Relaxed point defects in KSbP2Se6 (P21)

Each is one defect in a periodic cell, named by the atoms that it adds and removes. Nearby atoms may have rearranged, and its site needn't be the most stable one. Unless it was free, the lattice is the bulk crystal's, which may come from another functional.

Sb in place of one Se atom (K6P12Sb7Se35, charge -3), loosely relaxed in r2SCAN+rVV10:
60
Lattice="6.8861 7.9629 0.0232 6.655 0 10.0353 7.1172 -7.9629 -9.9889" pbc="T T T"
P 9.153 -4.001 -8.087
Se 6.534 -6.459 -7.857
Se 10.986 -3.409 -6.958
P 8.302 -5.717 -6.916
Se 12.891 -0.585 -5.163
Sb 9.311 -2.213 -5.051
Sb 10.99 -5.962 -4.732
Sb 8.199 -4.805 -4.548
Sb 11.55 2.237 -4.456
P 5.911 -1.701 -3.5
Se 11.079 -3.15 -3.185
P 12.635 -1.555 -3.247
Se 9.921 0.581 -3.059
Se 10.447 4.174 -2.949
Se 16.766 0.579 -2.77
Se 7.806 -2.074 -2.387
Se 14.405 -2.333 -2.255
Se 6.2 1.689 -2.258
Se 13.234 -6.386 -2.066
P 5.01 -0.152 -2.105
Se 13.109 1.659 -2.133
P 11.7 -0.024 -1.886
P 18.7 -0.014 -1.795
Se 16.136 -4.674 -0.053
Se 4.704 -0.799 -0.084
K 12.612 4.127 -0.113
Se 9.293 -4.588 0.021
K 12.49 -3.981 0.041
K 1.446 -0.099 -0.042
Se 18.342 -0.87 0.14
Se 11.433 -0.789 0.083
K 8.229 0.138 0.064
Se 9.264 3.343 0.051
K 5.601 3.916 0.065
K 15.156 0.002 0.174
P 8.882 -3.813 1.981
P 8.923 4.02 2.041
Se 13.141 1.692 2.106
Se 7.435 -2.238 2.195
Se 14.336 -2.428 2.312
Se 7.443 5.59 2.334
Se 6.3 1.597 2.384
P 14.908 2.405 3.122
Se 10.67 -3.289 3.225
Se 2.808 0.699 3.163
Se 9.67 0.767 3.246
Se 10.721 4.687 3.172
Se 16.542 0.986 3.336
P 8.119 2.315 3.268
Se 12.935 -0.312 4.731
Se 5.659 -0.679 4.847
Sb 8.911 5.658 4.965
Se 14.295 3.215 5.109
Sb 8.831 -2.481 5.242
Sb 11.421 1.796 5.219
Se 7.804 3.247 5.302
P 12.256 6.341 6.785
Se 9.774 0.389 6.862
Se 10.688 4.771 6.897
Se 14.055 5.475 7.718

Sb in place of one Se atom (K6P12Sb7Se35, charge +2, atomic moments summing to 0.6 μB), loosely relaxed in r2SCAN+rVV10:
60
Lattice="6.8861 7.9629 0.0232 6.655 0 10.0353 7.1172 -7.9629 -9.9889" pbc="T T T"
P 9.058 -3.988 -7.996
Se 6.567 -6.446 -7.529
Se 10.862 -3.122 -6.942
P 8.297 -5.576 -6.592
Sb 10.602 -7.137 -5.58
Sb 8.924 -2.073 -5.168
Se 12.809 -0.733 -5.205
Sb 12.311 -4.827 -5.039
Sb 11.641 1.678 -4.784
Se 7.889 -4.508 -4.667
Se 4.071 -3.298 -3.182
Se 10.81 -3.225 -3.235
P 5.601 -1.71 -3.176
P 12.48 -1.695 -3.22
Se 16.635 0.564 -3.107
Se 9.915 0.631 -3.003
Se 13.146 -6.177 -2.566
Se 14.302 -2.538 -2.425
Se 7.492 -2.393 -2.357
Se 6.288 1.574 -2.282
P 18.636 0.152 -2.153
Se 13.198 1.515 -2.24
P 11.726 -0.052 -1.887
P 4.85 -0.026 -1.89
Se 18.442 -0.421 -0.106
Se 9.11 3.377 -0.076
K 5.536 4.042 -0.07
Se 9.128 -4.75 -0.049
K 12.409 -4.169 -0.016
K 1.265 -0.081 0.001
K 15.079 -0.107 0.046
K 12.442 3.859 0.029
Se 16.015 -4.763 0.092
Se 11.468 -0.859 0.057
Se 4.586 -0.743 0.097
K 8.189 -0.054 0.057
P 8.91 -4.03 1.937
P 8.944 4.053 1.926
Se 7.457 -2.451 2.307
Se 14.268 -2.364 2.321
Se 7.389 5.528 2.422
Se 13.163 1.514 2.461
Se 6.301 1.752 2.476
Se 10.758 4.751 3.013
Se 10.746 -3.416 3.052
Se 9.771 0.668 3.085
P 8.312 2.281 3.167
Se 16.6 0.696 3.255
P 15.021 2.26 3.264
Se 5.71 -0.771 4.649
Sb 9.001 -2.36 4.848
Se 12.53 -0.794 4.824
Sb 8.974 5.609 4.887
Sb 11.458 1.659 5.219
Se 8.335 3.052 5.268
Se 14.762 3.203 5.285
P 12.288 6.337 6.687
Se 10.765 4.757 6.837
Se 9.704 0.573 6.981
Se 14.14 5.674 7.574

Sb in place of one Se atom (K6P12Sb7Se35, charge +4, atomic moments summing to 0.6 μB), loosely relaxed in r2SCAN+rVV10:
60
Lattice="6.8861 7.9629 0.0232 6.655 0 10.0353 7.1172 -7.9629 -9.9889" pbc="T T T"
P 9.141 -4.003 -7.98
Se 6.754 -6.625 -7.521
Se 10.896 -3.156 -6.89
P 8.478 -5.688 -6.634
Sb 8.982 -2.116 -5.277
Se 12.777 -0.906 -5.155
Se 8.065 -4.65 -4.708
Sb 11.736 1.66 -4.683
Sb 11.808 -5.632 -4.557
Sb 15.72 -1.914 -4.434
Se 4.056 -3.31 -3.149
P 5.576 -1.72 -3.132
P 12.405 -1.75 -3.134
Se 16.812 0.985 -3.06
Se 10.857 -3.298 -3.035
Se 9.969 0.675 -2.933
Se 13.22 -6.172 -2.379
Se 7.452 -2.391 -2.322
Se 13.316 1.417 -2.302
Se 14.367 -2.41 -2.21
P 18.607 0.165 -2.004
Se 6.295 1.574 -2.049
P 4.792 0.054 -1.913
P 11.759 -0.046 -1.824
K 1.24 0.096 -0.359
Se 9.077 3.413 -0.135
K 5.54 4.232 -0.129
Se 9.078 -4.791 0.028
Se 4.5 -1.151 0.001
Se 18.453 -0.479 0
K 12.514 3.622 -0.032
Se 16.076 -4.704 0.073
Se 11.561 -0.801 0.146
K 12.306 -4.206 0.204
K 8.267 -0.086 0.173
K 15.128 -0.066 0.226
P 8.97 4.171 1.824
P 8.895 -4.083 2.02
Se 6.296 1.913 2.238
Se 7.803 6.059 2.17
Se 7.462 -2.473 2.416
Se 14.268 -2.42 2.393
Sb 3.428 -0.726 2.49
Se 13.132 1.521 2.599
Se 10.957 4.723 2.817
Se 10.744 -3.495 3.117
P 8.105 2.588 3.168
Se 16.6 0.645 3.335
Se 9.618 0.987 3.271
P 15.04 2.219 3.388
Se 5.642 -0.346 4.621
Sb 8.989 -2.361 4.861
Se 12.47 -0.743 4.872
Sb 11.546 1.723 5.183
Se 7.735 3.498 5.206
Se 14.788 3.188 5.385
P 12.245 6.518 6.593
Se 10.712 4.908 6.725
Se 9.684 0.703 6.979
Se 14.061 5.724 7.442

Sb in place of one Se atom (K6P12Sb7Se35, charge -2, atomic moments summing to 0.6 μB), loosely relaxed in r2SCAN+rVV10:
60
Lattice="6.8861 7.9629 0.0232 6.655 0 10.0353 7.1172 -7.9629 -9.9889" pbc="T T T"
P 9.143 -4.016 -8.093
Se 6.493 -6.437 -7.768
P 8.32 -5.725 -6.883
Se 10.953 -3.369 -6.946
Se 12.874 -0.515 -5.156
Sb 9.228 -2.205 -5.14
Sb 11.035 -6.035 -4.709
Sb 11.711 1.933 -4.649
Sb 8.184 -4.819 -4.514
P 5.8 -1.776 -3.361
Se 11.013 -3.101 -3.219
P 12.561 -1.523 -3.185
Se 3.937 -3.328 -3.128
Se 9.925 0.764 -2.98
Se 16.727 0.477 -2.818
Se 14.357 -2.327 -2.28
Se 7.671 -2.236 -2.278
Se 6.315 1.566 -2.298
Se 13.135 -6.368 -2.115
P 4.933 -0.114 -2.055
Se 13.166 1.686 -2.121
P 18.668 -0.059 -1.819
P 11.708 0.07 -1.841
Se 16.105 -4.682 -0.058
K 1.341 -0.06 -0.058
Se 9.217 -4.65 0.008
K 12.439 -3.997 0.026
Se 4.602 -0.754 -0.042
Se 9.22 3.34 0.027
K 5.62 3.888 -0.006
K 12.504 4.067 0.021
Se 18.35 -0.877 0.134
Se 11.428 -0.735 0.108
K 8.186 0.081 0.1
K 15.138 -0.031 0.167
P 8.896 -3.865 1.968
P 8.9 4.054 2.01
Se 14.322 -2.444 2.316
Se 7.433 -2.3 2.271
Se 13.205 1.647 2.29
Se 7.428 5.623 2.319
Se 6.294 1.617 2.401
Se 10.7 -3.253 3.132
Se 10.728 4.688 3.125
Se 2.815 0.69 3.152
Se 9.69 0.807 3.229
P 15.011 2.385 3.221
Se 16.627 0.904 3.309
P 8.114 2.351 3.263
Se 12.617 -0.621 4.733
Se 5.639 -0.675 4.83
Sb 8.953 -2.288 5.042
Sb 9.007 5.656 4.974
Sb 11.465 1.76 5.148
Se 14.606 3.283 5.232
Se 7.798 3.281 5.285
P 12.294 6.311 6.78
Se 9.753 0.565 6.897
Se 10.748 4.706 6.866
Se 14.136 5.539 7.664

Sb in place of one Se atom (K6P12Sb7Se35, charge -4, atomic moments summing to 0.5 μB), loosely relaxed in r2SCAN+rVV10:
60
Lattice="6.8861 7.9629 0.0232 6.655 0 10.0353 7.1172 -7.9629 -9.9889" pbc="T T T"
P 9.101 -4.025 -8.028
Se 6.512 -6.488 -7.852
P 8.254 -5.752 -6.851
Se 10.931 -3.382 -6.915
Se 12.886 -0.63 -5.171
Sb 9.205 -2.208 -4.977
Sb 11.029 -5.855 -4.81
Sb 8.091 -4.813 -4.475
Sb 11.762 2.462 -4.463
P 5.804 -1.631 -3.544
P 12.59 -1.557 -3.253
Se 11.029 -3.17 -3.167
Se 9.837 0.557 -2.987
Se 10.516 4.199 -2.898
Se 16.837 0.637 -2.823
Se 7.647 -2.164 -2.391
Se 14.381 -2.338 -2.28
Se 6.202 1.753 -2.22
Se 13.326 -6.435 -2.084
P 4.988 -0.076 -2.106
Se 13.051 1.648 -2.122
P 11.61 -0.036 -1.908
P 18.741 -0.018 -1.844
Se 4.691 -0.773 -0.095
K 12.614 4.144 -0.078
Se 16.114 -4.69 0.003
Se 9.326 -4.581 -0.006
K 12.532 -4.027 0.01
K 1.433 -0.11 -0.013
K 8.287 0.104 0.01
Se 18.345 -0.855 0.1
Se 11.486 -0.821 0.085
K 15.13 -0.004 0.135
Se 9.299 3.352 0.054
K 5.555 3.941 0.121
P 8.93 -3.878 1.985
P 8.944 4.042 2.038
Se 13.111 1.745 2.085
Se 7.53 -2.258 2.21
Se 14.29 -2.444 2.321
Se 6.356 1.581 2.335
Se 7.442 5.598 2.324
P 14.958 2.303 3.063
Se 2.805 0.708 3.173
Se 16.512 0.843 3.166
Se 10.719 4.754 3.176
Se 10.713 -3.367 3.28
Se 9.716 0.81 3.254
P 8.142 2.331 3.254
Se 12.959 -0.212 4.744
Se 5.731 -0.812 4.824
Sb 8.86 5.711 4.974
Se 14.43 3.095 5.11
Sb 11.436 1.887 5.235
Sb 8.826 -2.543 5.262
Se 7.788 3.273 5.276
P 12.277 6.294 6.772
Se 9.756 0.5 6.873
Se 10.643 4.789 6.915
Se 14.055 5.408 7.745

P in place of one K atom (K5P13Sb6Se36, charge +2), relaxed in r2SCAN+rVV10:
60
Lattice="6.8861 7.9629 0.0232 6.655 0 10.0353 7.1172 -7.9629 -9.9889" pbc="T T T"
P 9.15 -3.99 -8.141
Se 6.658 -6.63 -7.815
P 8.54 -5.739 -6.851
Se 10.895 -3.338 -6.925
Se 12.765 -0.649 -5.15
Sb 9.043 -2.382 -5.133
Sb 11.793 -6.243 -4.99
Se 8.029 -4.917 -4.845
Sb 11.533 1.729 -4.602
P 5.615 -1.694 -3.258
Se 4.071 -3.274 -3.194
Se 10.975 -3.279 -3.224
P 12.466 -1.655 -3.189
Se 9.858 0.575 -2.929
Se 16.966 0.714 -2.848
Se 7.49 -2.459 -2.464
Se 13.51 -6.314 -2.252
Se 14.356 -2.347 -2.315
Se 6.397 1.526 -2.321
Se 13.119 1.584 -2.158
P 18.908 0.159 -1.991
P 4.877 -0.01 -1.928
P 11.7 -0.042 -1.812
Se 16.068 -4.749 -0.055
K 12.385 -4.063 -0.078
K 5.546 3.8 -0.127
Se 9.149 -4.782 -0.017
Se 4.585 -0.702 0.044
Se 9.119 3.482 -0.005
Se 11.442 -0.812 0.147
Se 18.725 -0.683 0.132
K 8.15 -0.048 0.133
K 12.442 3.977 0.078
K 15.013 -0.06 0.185
P 7.181 7.552 0.765
P 8.87 4.257 1.937
P 8.913 -4.04 1.96
Se 7.066 5.732 2.248
Se 14.232 -2.54 2.312
Se 7.488 -2.428 2.326
Se 13.127 1.61 2.469
Se 6.241 1.78 2.494
Se 10.768 -3.445 3.055
Se 2.953 0.655 3.117
Se 10.595 5.001 3.07
Se 9.646 1.021 3.207
P 15.004 2.276 3.298
P 8.122 2.576 3.277
Se 16.532 0.682 3.355
Se 12.505 -0.749 4.744
Sb 9.072 -2.331 4.829
Se 5.841 -0.686 4.753
Sb 8.986 5.881 5.24
Sb 11.534 1.702 5.25
Se 14.784 3.267 5.314
Se 7.731 3.539 5.264
P 12.467 6.358 6.801
Se 10.826 4.839 6.86
Se 9.742 0.679 6.971
Se 14.245 5.607 7.714

P in place of one K atom (K5P13Sb6Se36, charge -2), loosely relaxed in r2SCAN+rVV10:
60
Lattice="6.8861 7.9629 0.0232 6.655 0 10.0353 7.1172 -7.9629 -9.9889" pbc="T T T"
P 9.422 -3.787 -8.088
Se 6.53 -6.203 -7.479
Se 9.896 -7.176 -6.786
P 8.468 -5.431 -6.834
Se 11.093 -3.36 -6.518
Sb 11.703 -6.229 -5.101
Se 12.854 -0.62 -5.149
Sb 9.214 -2.24 -4.994
Sb 11.809 1.84 -4.895
Se 8.139 -4.645 -4.713
Se 4.024 -3.241 -3.229
P 5.57 -1.647 -3.17
P 12.555 -1.545 -3.118
Se 11.036 -3.129 -3.008
Se 10.003 0.798 -2.98
Se 16.975 0.86 -2.901
Se 14.447 -2.278 -2.357
Se 7.369 -2.404 -2.233
Se 6.178 1.571 -2.244
Se 13.292 1.719 -2.172
Se 13.413 -6.635 -1.902
P 4.675 -0.014 -1.871
P 11.806 0.164 -1.862
P 18.615 -0.167 -1.843
Se 9.37 -4.611 -0.014
K 8.216 -0.042 0.03
K 15.154 0.042 0.004
Se 9.05 3.246 -0.044
K 5.243 3.799 -0.003
K 12.679 -3.935 0.074
Se 18.226 -0.97 0.088
Se 4.447 -0.787 0.098
Se 11.535 -0.618 0.112
K 12.335 3.933 0.074
P 8.974 -3.88 1.943
P 8.809 4.029 1.919
Se 7.428 -2.376 2.239
Se 7.433 5.681 2.196
Se 13.356 1.556 2.263
Se 14.548 -2.23 2.444
Se 6.21 1.585 2.423
Se 10.646 4.624 3.042
Se 10.74 -3.171 3.106
Se 9.641 0.799 3.197
P 15.089 2.374 3.216
Se 16.702 0.846 3.275
P 8.106 2.331 3.254
Se 5.647 -0.786 4.779
Sb 8.861 5.708 4.753
Sb 8.935 -2.245 4.932
Se 12.638 -0.728 4.863
Se 7.746 3.308 5.246
Se 14.672 3.301 5.231
Sb 11.557 1.667 5.327
Se 10.605 4.655 6.736
P 12.2 6.171 6.773
Se 9.463 0.585 7.063
Se 14.025 5.412 7.636
P 8.044 0.349 9.257
Se 8.695 2.408 9.929

P in place of one K atom (K5P13Sb6Se36, charge +1, atomic moments summing to 0.6 μB), loosely relaxed in r2SCAN+rVV10:
60
Lattice="6.8861 7.9629 0.0232 6.655 0 10.0353 7.1172 -7.9629 -9.9889" pbc="T T T"
P 14.108 -0.237 -9.101
P 9.148 -3.921 -8.106
Se 6.509 -6.37 -7.654
Se 10.922 -3.29 -6.915
P 8.474 -5.65 -6.831
Se 12.791 -0.637 -5.158
Sb 9.116 -2.319 -5.107
Sb 11.752 -6.248 -4.98
Se 8.046 -4.799 -4.807
Sb 11.554 1.729 -4.628
Se 10.99 -3.262 -3.228
Se 4.068 -3.248 -3.176
P 5.634 -1.687 -3.203
P 12.507 -1.658 -3.198
Se 16.903 0.72 -2.974
Se 9.878 0.571 -2.94
Se 7.501 -2.459 -2.4
Se 13.406 -6.312 -2.319
Se 14.379 -2.368 -2.345
Se 6.388 1.544 -2.284
Se 13.134 1.588 -2.152
P 18.808 0.14 -2.032
P 4.888 -0.003 -1.883
P 11.725 -0.048 -1.827
K 12.455 -4.046 -0.075
K 5.588 3.854 -0.093
Se 9.198 -4.769 -0.007
Se 16.063 -4.67 -0.025
Se 9.186 3.307 -0.025
Se 11.456 -0.827 0.127
Se 4.599 -0.724 0.079
Se 18.635 -0.625 0.132
K 8.188 -0.069 0.114
K 15.045 -0.057 0.141
K 12.449 3.964 0.083
P 8.89 4.099 1.918
P 8.934 -4.027 1.968
Se 7.196 5.742 2.163
Se 7.485 -2.435 2.321
Se 14.264 -2.435 2.345
Se 6.287 1.687 2.437
Se 13.163 1.581 2.459
Se 10.765 -3.397 3.081
Se 2.862 0.716 3.089
Se 10.64 4.853 3.052
Se 16.575 0.698 3.338
Se 9.665 0.81 3.283
P 15.026 2.275 3.291
P 8.169 2.425 3.255
Se 5.776 -0.692 4.712
Se 12.541 -0.743 4.805
Sb 9.026 -2.321 4.866
Sb 9.012 5.787 5.055
Se 7.799 3.421 5.236
Sb 11.473 1.677 5.265
Se 14.778 3.247 5.308
Se 10.781 4.812 6.832
P 12.401 6.346 6.766
Se 9.733 0.663 7.03
Se 14.198 5.615 7.666

P in place of one K atom (K5P13Sb6Se36, charge -1, atomic moments summing to 0.5 μB), loosely relaxed in r2SCAN+rVV10:
60
Lattice="6.8861 7.9629 0.0232 6.655 0 10.0353 7.1172 -7.9629 -9.9889" pbc="T T T"
P 9.409 -3.732 -8.049
Se 6.544 -6.205 -7.514
Se 9.893 -7.149 -6.832
P 8.453 -5.419 -6.819
Se 11.053 -3.295 -6.528
Sb 11.676 -6.275 -5.093
Se 12.898 -0.642 -5.141
Sb 9.202 -2.216 -4.932
Sb 11.82 1.796 -4.892
Se 8.15 -4.652 -4.714
Se 4.066 -3.273 -3.213
P 5.612 -1.687 -3.176
P 12.572 -1.562 -3.108
Se 11.044 -3.142 -3.017
Se 10.012 0.76 -3.007
Se 16.902 0.767 -2.958
Se 14.444 -2.314 -2.33
Se 6.205 1.583 -2.259
Se 7.42 -2.429 -2.249
Se 13.283 1.707 -2.179
Se 13.29 -6.538 -1.987
P 4.751 -0.026 -1.915
P 11.806 0.144 -1.862
P 18.57 -0.14 -1.841
Se 9.314 -4.638 -0.001
K 8.195 -0.063 0.035
K 15.104 0.039 0.048
Se 9.073 3.232 -0.021
K 5.282 3.865 0.018
K 12.61 -3.898 0.099
Se 18.22 -0.905 0.11
Se 4.449 -0.743 0.051
Se 11.513 -0.619 0.112
K 12.359 3.921 0.079
P 8.833 4.031 1.934
P 8.948 -3.914 1.964
Se 7.446 5.666 2.231
Se 7.414 -2.405 2.275
Se 13.29 1.546 2.375
Se 6.213 1.598 2.428
Se 14.512 -2.218 2.462
Se 10.723 -3.226 3.125
Se 10.664 4.603 3.082
Se 9.617 0.764 3.211
Se 16.697 0.804 3.267
P 8.103 2.345 3.266
P 15.094 2.335 3.251
Se 5.677 -0.775 4.794
Se 12.649 -0.763 4.842
Sb 8.891 5.695 4.807
Sb 8.923 -2.292 4.963
Sb 11.5 1.623 5.227
Se 14.725 3.239 5.275
Se 7.765 3.297 5.268
Se 10.637 4.672 6.786
P 12.228 6.196 6.808
Se 9.634 0.53 6.864
Se 14.066 5.463 7.67
P 7.947 0.597 9.235
Se 8.721 2.569 9.689

P in place of one Sb atom (K6P13Sb5Se36, charge -2), loosely relaxed in r2SCAN+rVV10:
60
Lattice="6.8861 7.9629 0.0232 6.655 0 10.0353 7.1172 -7.9629 -9.9889" pbc="T T T"
P 9.011 -4.035 -7.971
Se 6.442 -6.513 -7.735
Se 10.929 -3.452 -6.887
P 8.209 -5.752 -6.748
P 9.905 -2.246 -5.173
Se 13.006 -0.615 -5.097
Sb 11.592 -6.209 -4.941
Se 7.796 -5.015 -4.754
Sb 12.021 1.841 -4.62
Se 10.805 -3.219 -3.464
Se 4.044 -3.156 -3.223
P 12.706 -1.664 -3.156
P 5.66 -1.631 -3.165
Se 16.772 0.717 -3.068
Se 9.99 0.584 -3.005
Se 13.178 -6.335 -2.288
Se 7.395 -2.457 -2.249
Se 14.572 -2.342 -2.238
Se 6.347 1.641 -2.223
Se 13.154 1.628 -2.061
P 11.749 -0.067 -1.871
P 4.859 0.076 -1.924
P 18.591 0.059 -1.945
K 1.271 -0.024 -0.053
Se 9.186 -4.651 -0.008
K 12.507 -4.075 -0.031
Se 18.302 -0.713 0.019
K 8.284 -0.013 -0.024
Se 9.138 3.34 0.002
K 5.533 4.01 -0.004
Se 16.113 -4.791 0.103
Se 11.506 -0.853 0.104
Se 4.532 -0.646 0.054
K 12.362 4.028 0.106
K 15.067 -0.034 0.262
P 8.896 -3.899 1.964
P 8.866 4.089 1.98
Se 14.222 -2.483 2.29
Se 7.442 -2.301 2.252
Se 7.383 5.644 2.306
Se 6.312 1.611 2.366
Se 13.152 1.692 2.477
Se 10.723 -3.248 3.081
Se 10.674 4.718 3.104
Se 2.754 0.696 3.196
Se 9.701 0.835 3.219
Se 16.569 0.827 3.322
P 8.124 2.389 3.256
P 15.072 2.359 3.287
Se 5.699 -0.676 4.747
Sb 8.97 -2.236 4.872
Se 12.678 -0.691 4.851
Sb 8.912 5.755 4.965
Sb 11.542 1.698 5.136
Se 7.793 3.321 5.272
Se 14.709 3.358 5.283
Se 10.764 4.747 6.778
P 12.276 6.352 6.771
Se 9.729 0.732 6.954
Se 14.112 5.624 7.659

P in place of one Sb atom (K6P13Sb5Se36, charge -4), loosely relaxed in r2SCAN+rVV10:
60
Lattice="6.8861 7.9629 0.0232 6.655 0 10.0353 7.1172 -7.9629 -9.9889" pbc="T T T"
P 9.268 -3.784 -8.451
Se 6.401 -6.129 -7.753
P 8.316 -5.255 -7.014
Se 9.779 -6.906 -6.666
Se 11.357 -3.396 -6.034
Se 13.103 -0.292 -5.361
Se 7.746 -4.33 -5.075
Sb 12.259 2.236 -5.031
Sb 11.567 -5.824 -4.739
P 10.609 -2.389 -4.174
P 12.487 -1.316 -3.485
Se 4.05 -3.179 -3.237
P 5.65 -1.664 -3.163
Se 16.782 0.357 -3.043
Se 9.934 1.016 -3.014
Se 10.611 -4.193 -2.832
Se 14.146 -2.394 -2.53
Se 13.284 1.837 -2.291
Se 7.377 -2.467 -2.191
Se 6.254 1.628 -2.166
P 11.729 0.292 -2.087
Se 13.186 -6.611 -2.047
P 18.584 -0.204 -1.882
P 4.812 0.018 -1.926
Se 15.704 -4.966 -0.294
K 12.502 -3.921 -0.093
Se 11.635 -0.625 -0.14
K 8.358 -0.041 -0.093
K 15.135 0.157 -0.051
Se 9.204 -4.521 0.018
Se 9.215 3.23 0.025
Se 18.235 -0.958 0.102
Se 4.455 -0.707 0.052
K 12.389 3.985 0.089
K 1.167 -0.174 0.169
K 5.191 3.757 0.181
Se 14.407 -2.226 1.88
P 8.906 -3.871 2.019
P 8.897 3.977 2.004
Se 7.418 -2.301 2.293
Se 7.334 5.435 2.324
Se 6.358 1.44 2.362
Se 13.193 1.641 2.412
Se 10.668 -3.113 3.147
Se 10.686 4.649 3.121
Se 9.738 0.674 3.196
Se 16.64 0.888 3.213
P 8.156 2.238 3.23
P 15.078 2.341 3.263
Sb 8.721 -2.207 4.923
Se 5.725 -0.991 4.856
Se 12.75 -0.73 4.863
Sb 11.513 1.614 5.119
Sb 8.907 5.605 5.123
Se 7.839 3.094 5.268
Se 14.64 3.301 5.272
P 12.275 6.115 6.83
Se 9.693 0.639 6.918
Se 10.659 4.557 6.893
Se 14.046 5.332 7.822

P in place of one Sb atom (K6P13Sb5Se36, charge -1, atomic moments summing to 0.5 μB), loosely relaxed in r2SCAN+rVV10:
60
Lattice="6.8861 7.9629 0.0232 6.655 0 10.0353 7.1172 -7.9629 -9.9889" pbc="T T T"
P 9.042 -3.984 -7.969
Se 6.485 -6.431 -7.631
Se 10.941 -3.416 -6.823
P 8.29 -5.68 -6.685
P 9.75 -2.352 -5.153
Se 12.926 -0.601 -5.19
Sb 11.624 -6.276 -4.907
Se 7.987 -4.805 -4.723
Sb 11.838 1.814 -4.738
Se 10.953 -3.186 -3.391
Se 4.05 -3.19 -3.223
P 5.658 -1.654 -3.182
P 12.579 -1.59 -3.219
Se 9.97 0.684 -3.039
Se 16.803 0.703 -3.016
Se 13.206 -6.346 -2.256
Se 7.421 -2.438 -2.271
Se 14.364 -2.402 -2.313
Se 6.323 1.619 -2.243
Se 13.202 1.613 -2.134
P 4.853 0.037 -1.922
P 11.728 0.02 -1.88
P 18.621 0.051 -1.899
Se 9.191 -4.662 -0.009
K 12.487 -4.062 0.047
K 1.285 -0.014 0.007
K 8.205 -0.025 0.001
Se 9.148 3.315 -0.012
K 5.56 3.976 -0.028
Se 16.111 -4.718 0.1
Se 11.444 -0.807 0.063
Se 4.542 -0.686 0.056
Se 18.348 -0.711 0.073
K 12.409 3.987 0.057
K 15.096 -0.056 0.154
P 8.9 -3.902 1.958
P 8.872 4.052 1.962
Se 14.286 -2.404 2.298
Se 7.427 -2.33 2.27
Se 7.394 5.615 2.305
Se 6.286 1.611 2.391
Se 13.202 1.632 2.448
Se 10.719 -3.24 3.078
Se 10.688 4.697 3.084
Se 2.771 0.719 3.188
Se 9.694 0.804 3.212
Se 16.602 0.826 3.336
P 8.127 2.36 3.25
P 15.067 2.367 3.287
Se 5.689 -0.713 4.766
Se 12.674 -0.702 4.842
Sb 8.972 -2.228 4.884
Sb 8.945 5.723 4.89
Sb 11.506 1.676 5.167
Se 7.818 3.308 5.261
Se 14.71 3.353 5.28
Se 10.724 4.75 6.813
P 12.267 6.329 6.807
Se 9.716 0.693 6.961
Se 14.113 5.603 7.671

P in place of one Sb atom (K6P13Sb5Se36, charge -3, atomic moments summing to 0.6 μB), loosely relaxed in r2SCAN+rVV10:
60
Lattice="6.8861 7.9629 0.0232 6.655 0 10.0353 7.1172 -7.9629 -9.9889" pbc="T T T"
P 9.069 -3.786 -8.242
Se 6.391 -6.161 -7.785
P 8.183 -5.305 -6.852
Se 9.724 -6.898 -6.62
Se 11.464 -3.496 -6.148
Se 13.083 -0.251 -5.405
Se 7.642 -4.311 -4.995
Sb 12.037 2.172 -4.917
Sb 11.552 -5.915 -4.694
P 10.606 -2.453 -4.355
P 12.466 -1.37 -3.587
Se 4.008 -3.162 -3.232
P 5.633 -1.668 -3.156
Se 9.948 0.966 -3.109
Se 16.818 0.363 -3.018
Se 10.573 -4.185 -2.924
Se 14.154 -2.369 -2.603
Se 13.24 1.781 -2.322
Se 7.376 -2.459 -2.203
Se 6.28 1.61 -2.19
Se 13.208 -6.584 -2.077
P 11.724 0.197 -2.126
P 4.819 0.02 -1.909
P 18.622 -0.197 -1.85
Se 11.557 -0.672 -0.17
Se 15.919 -4.796 -0.125
K 12.524 -3.902 -0.125
K 8.302 -0.046 -0.075
K 15.153 0.171 -0.098
Se 9.205 -4.504 -0.001
Se 9.205 3.216 0.025
Se 18.272 -0.927 0.137
Se 4.484 -0.698 0.073
K 12.382 3.968 0.065
K 1.232 -0.098 0.178
K 5.42 3.823 0.155
P 8.889 -3.867 2.001
Se 14.398 -2.117 1.996
P 8.928 3.953 2.009
Se 7.399 -2.297 2.278
Se 7.434 5.487 2.329
Se 6.344 1.452 2.372
Se 13.204 1.61 2.381
Se 10.661 -3.132 3.134
Se 10.733 4.578 3.138
Se 9.737 0.671 3.208
Se 16.637 0.888 3.244
P 8.152 2.23 3.24
P 15.059 2.348 3.248
Sb 8.724 -2.183 4.88
Se 5.702 -0.967 4.854
Se 12.72 -0.734 4.874
Sb 11.502 1.62 5.147
Sb 8.968 5.584 5.054
Se 14.634 3.319 5.248
Se 7.851 3.116 5.269
P 12.298 6.126 6.839
Se 10.69 4.567 6.906
Se 9.693 0.663 6.951
Se 14.096 5.379 7.8
